Relaxed structures: Im-3m Ta(110) on P213 ZrOS(110)

6 cells of Ta(110) on 1 of ZrOS(110), with [1-1-1] along [001]; the film is strained by +0.1% and +0.1% in the plane and +0.0% along its normal. The learned potential PET-MAD placed the film on the substrate, for up to three pairs of terminations. DFT then relaxed up to 6 Å on each side of the interface, with the rest of the substrate held and the rest of the film rigid, and the same atoms of each slab alone.

The slab of P213 ZrOS(110) alone (20 O, 20 S and 20 Zr atoms), relaxed in r2SCAN+rVV10:
60
Lattice="5.708 0 0 0 8.0724 0 0 0 33.6" pbc="T T F"
S 5.125 6.307 6.998
S 0.274 2.587 7.491
O 2.346 5.165 7.769
Zr 4.727 0.52 8.017
O 3.213 1.991 8.31
Zr 3.85 4.045 8.329
Zr 1.07 5.971 9.041
O 0.639 8.054 9.039
Zr 1.822 1.511 9.744
O 5.167 4.804 9.706
S 3.314 7.425 9.795
S 2.386 4.021 10.438
S 5.21 2.026 11.046
O 2.308 1.268 11.76
Zr 4.704 4.633 11.753
S 0.479 6.715 11.755
Zr 3.876 0 12.329
O 3.394 6.054 12.52
O 0.54 4.036 13.011
Zr 1.022 2.018 13.202
O 5.168 0.764 13.774
S 3.327 3.367 13.774
Zr 1.832 5.482 13.774
S 2.381 0 14.443
S 5.235 6.054 15.124
Zr 4.686 0.572 15.793
S 0.473 2.687 15.793
O 2.314 5.291 15.793
Zr 3.876 4.036 16.365
O 3.394 2.018 16.556
O 0.54 0 17.047
Zr 1.022 6.054 17.238
Zr 1.832 1.446 17.811
O 5.168 4.8 17.811
S 3.327 7.404 17.811
S 2.381 4.036 18.48
S 5.235 2.018 19.16
O 2.314 1.254 19.829
Zr 4.686 4.609 19.829
S 0.473 6.723 19.829
Zr 3.876 0 20.401
O 3.394 6.054 20.593
O 0.54 4.036 21.083
Zr 1.021 2.026 21.258
O 5.164 0.755 21.836
S 3.329 3.377 21.85
Zr 1.849 5.464 21.859
S 2.36 8.068 22.551
S 5.244 6.067 23.16
S 0.474 2.67 23.811
Zr 4.7 0.505 23.855
O 2.323 5.289 23.895
O 3.501 2.028 24.551
Zr 3.936 4.117 24.575
O 0.389 0.018 25.274
Zr 1.015 6.04 25.28
Zr 1.907 1.499 25.588
O 5.208 4.923 25.834
S 3.15 7.489 26.101
S 2.271 3.773 26.585

The strained slab of Im-3m Ta(110) alone (30 Ta atoms), relaxed in r2SCAN+rVV10:
30
Lattice="5.708 0 0 0 8.0724 0 0 0 22.4" pbc="T T F"
Ta 2.698 0.168 6.657
Ta 5.552 0.168 6.657
Ta 0.795 2.859 6.657
Ta 3.649 2.859 6.657
Ta 1.747 5.55 6.657
Ta 4.601 5.55 6.657
Ta 1.747 1.514 8.879
Ta 4.601 1.514 8.879
Ta 2.698 4.204 8.879
Ta 5.552 4.204 8.879
Ta 0.796 6.895 8.879
Ta 3.65 6.895 8.879
Ta 2.698 0.168 11.201
Ta 5.552 0.168 11.201
Ta 0.796 2.859 11.201
Ta 3.65 2.859 11.201
Ta 1.747 5.55 11.201
Ta 4.601 5.55 11.201
Ta 1.75 1.516 13.564
Ta 4.604 1.516 13.564
Ta 2.702 4.207 13.564
Ta 5.556 4.207 13.564
Ta 0.799 6.898 13.564
Ta 3.653 6.898 13.564
Ta 2.706 0.172 15.77
Ta 5.56 0.172 15.77
Ta 0.803 2.863 15.77
Ta 3.657 2.863 15.77
Ta 1.755 5.554 15.77
Ta 4.609 5.554 15.77
